Relaxed surfaces of MgMo2O7 (P21/c)

Miller indices refer to the conventional cell with roughly a = 8.1 Å, b = 5.7 Å, c = 15.0 Å, beta = 115.3°. A slab's termination, or an adsorbate's site, needn't be the most stable one. Unless it was free, the lattice is the bulk crystal's, which may come from another functional.

A (001) slab with OH added as an adsorbate (1 H, 4 Mg, 8 Mo and 29 O atoms, net moment 1 μB), relaxed in r2SCAN with the first 28 atoms held:
42
Lattice="5.7057 0 0 0 8.1413 0 0 0 26.4462" pbc="T T F"
O 0.882 1.112 6.278
O 3.693 1.113 6.294
O 0.894 3.979 6.308
O 3.725 4.005 6.252
Mg 5.144 2.561 6.511
O 2.251 6.647 6.556
Mo 2.315 4.78 6.941
Mo 2.283 0.337 6.962
O 5.082 2.576 8.485
O 2.345 4.534 8.629
O 4.697 6.785 8.582
O 2.249 0.609 8.674
Mo 4.971 2.879 10.182
Mo 4.941 6.568 10.249
O 5.047 4.699 10.551
O 0.745 7.325 10.627
Mg 2.128 0.679 10.723
O 3.498 2.204 10.78
O 0.593 2.043 10.956
O 3.625 7.436 11.083
O 2.081 0.705 12.863
O 5.113 6.098 12.991
O 2.208 5.937 13.166
Mg 3.577 7.462 13.223
O 4.961 0.817 13.32
O 0.658 3.442 13.395
Mo 0.764 1.574 13.698
Mo 0.735 5.263 13.764
O 3.246 3.556 15.2
O 3.459 7.505 15.248
O 1.004 1.349 15.366
O 0.625 5.566 15.464
Mo 3.332 3.322 16.889
Mo 3.417 7.793 16.951
O 3.427 1.476 17.341
O 4.762 4.129 17.477
Mg 0.563 5.548 17.487
O 1.955 4.086 17.645
O 2.031 7.006 17.627
O 4.842 7.05 17.644
O 5.705 5.884 19.504
H 4.833 5.456 19.576

A (001) slab with OH added as an adsorbate (1 H, 4 Mg, 8 Mo and 29 O atoms, net moment 1 μB), relaxed in r2SCAN with the first 28 atoms held:
42
Lattice="5.7057 0 0 0 8.1413 0 0 0 26.4462" pbc="T T F"
O 0.882 1.112 6.278
O 3.693 1.113 6.294
O 0.894 3.979 6.308
O 3.725 4.005 6.252
Mg 5.144 2.561 6.511
O 2.251 6.647 6.556
Mo 2.315 4.78 6.941
Mo 2.283 0.337 6.962
O 5.082 2.576 8.485
O 2.345 4.534 8.629
O 4.697 6.785 8.582
O 2.249 0.609 8.674
Mo 4.971 2.879 10.182
Mo 4.941 6.568 10.249
O 5.047 4.699 10.551
O 0.745 7.325 10.627
Mg 2.128 0.679 10.723
O 3.498 2.204 10.78
O 0.593 2.043 10.956
O 3.625 7.436 11.083
O 2.081 0.705 12.863
O 5.113 6.098 12.991
O 2.208 5.937 13.166
Mg 3.577 7.462 13.223
O 4.961 0.817 13.32
O 0.658 3.442 13.395
Mo 0.764 1.574 13.698
Mo 0.735 5.263 13.764
O 3.568 7.627 15.346
O 0.983 1.315 15.353
O 3.369 3.071 15.418
O 0.639 5.495 15.472
H 0.049 1.419 17.011
Mo 3.373 2.927 17.106
Mo 3.557 7.801 17.072
O 4.85 1.413 17.366
Mg 0.703 5.508 17.459
O 2.556 1.336 17.583
O 2.185 6.872 17.627
O 2.175 4.082 17.708
O 4.904 6.842 17.694
O 4.899 3.964 17.751

A (001) slab with OH added as an adsorbate (1 H, 4 Mg, 8 Mo and 29 O atoms, net moment 1 μB), relaxed in r2SCAN with the first 28 atoms held:
42
Lattice="5.7057 0 0 0 8.1413 0 0 0 26.4462" pbc="T T F"
O 0.882 1.112 6.278
O 3.693 1.113 6.294
O 0.894 3.979 6.308
O 3.725 4.005 6.252
Mg 5.144 2.561 6.511
O 2.251 6.647 6.556
Mo 2.315 4.78 6.941
Mo 2.283 0.337 6.962
O 5.082 2.576 8.485
O 2.345 4.534 8.629
O 4.697 6.785 8.582
O 2.249 0.609 8.674
Mo 4.971 2.879 10.182
Mo 4.941 6.568 10.249
O 5.047 4.699 10.551
O 0.745 7.325 10.627
Mg 2.128 0.679 10.723
O 3.498 2.204 10.78
O 0.593 2.043 10.956
O 3.625 7.436 11.083
O 2.081 0.705 12.863
O 5.113 6.098 12.991
O 2.208 5.937 13.166
Mg 3.577 7.462 13.223
O 4.961 0.817 13.32
O 0.658 3.442 13.395
Mo 0.764 1.574 13.698
Mo 0.735 5.263 13.764
O 3.469 7.495 15.23
O 1.012 1.325 15.354
O 0.644 5.568 15.467
O 3.381 3.309 15.833
Mo 3.483 7.935 16.912
O 3.798 1.576 17.189
Mg 0.681 5.885 17.434
Mo 3.589 3.529 17.692
O 2.369 4.769 17.729
O 4.794 7.077 17.686
O 1.977 7.452 17.66
O 5.13 4.301 17.887
O 3.216 2.76 19.381
H 3.014 1.826 19.483

A (001) slab (4 Mg, 8 Mo and 28 O atoms), relaxed in HSE06+D4 with the first 28 atoms held:
40
Lattice="5.7057 0 0 0 8.1413 0 0 0 26.4462" pbc="T T F"
O 0.882 1.112 6.278
O 3.693 1.113 6.294
O 0.894 3.979 6.308
O 3.725 4.005 6.252
Mg 5.144 2.561 6.511
O 2.251 6.647 6.556
Mo 2.315 4.78 6.941
Mo 2.283 0.337 6.962
O 5.082 2.576 8.485
O 2.345 4.534 8.629
O 4.697 6.785 8.582
O 2.249 0.609 8.674
Mo 4.971 2.879 10.182
Mo 4.941 6.568 10.249
O 5.047 4.699 10.551
O 0.745 7.325 10.627
Mg 2.128 0.679 10.723
O 3.498 2.204 10.78
O 0.593 2.043 10.956
O 3.625 7.436 11.083
O 2.081 0.705 12.863
O 5.113 6.098 12.991
O 2.208 5.937 13.166
Mg 3.577 7.462 13.223
O 4.961 0.817 13.32
O 0.658 3.442 13.395
Mo 0.764 1.574 13.698
Mo 0.735 5.263 13.764
O 1.002 1.361 15.347
O 3.454 3.57 15.312
O 3.475 7.524 15.273
O 0.636 5.55 15.448
Mo 3.455 3.337 16.983
Mo 3.458 7.786 16.968
O 3.494 1.472 17.356
Mg 0.606 5.559 17.433
O 2.046 4.119 17.637
O 4.863 4.13 17.625
O 2.057 7.018 17.632
O 4.851 7.009 17.635

A (001) slab with OH added as an adsorbate (1 H, 4 Mg, 8 Mo and 29 O atoms, net moment 1 μB), relaxed in HSE06+D4 with the first 28 atoms held:
42
Lattice="5.7057 0 0 0 8.1413 0 0 0 26.4462" pbc="T T F"
O 0.882 1.112 6.278
O 3.693 1.113 6.294
O 0.894 3.979 6.308
O 3.725 4.005 6.252
Mg 5.144 2.561 6.511
O 2.251 6.647 6.556
Mo 2.315 4.78 6.941
Mo 2.283 0.337 6.962
O 5.082 2.576 8.485
O 2.345 4.534 8.629
O 4.697 6.785 8.582
O 2.249 0.609 8.674
Mo 4.971 2.879 10.182
Mo 4.941 6.568 10.249
O 5.047 4.699 10.551
O 0.745 7.325 10.627
Mg 2.128 0.679 10.723
O 3.498 2.204 10.78
O 0.593 2.043 10.956
O 3.625 7.436 11.083
O 2.081 0.705 12.863
O 5.113 6.098 12.991
O 2.208 5.937 13.166
Mg 3.577 7.462 13.223
O 4.961 0.817 13.32
O 0.658 3.442 13.395
Mo 0.764 1.574 13.698
Mo 0.735 5.263 13.764
O 3.397 3.537 15.213
O 1.002 1.359 15.349
O 3.49 7.498 15.251
O 0.634 5.552 15.448
Mo 3.415 3.306 16.886
Mo 3.458 7.778 16.941
O 3.484 1.462 17.314
O 4.815 4.104 17.53
Mg 0.615 5.545 17.462
O 2.02 4.072 17.577
O 2.063 7.015 17.602
O 4.847 7.015 17.635
H 5.022 5.223 19.569
O 0.191 5.653 19.58
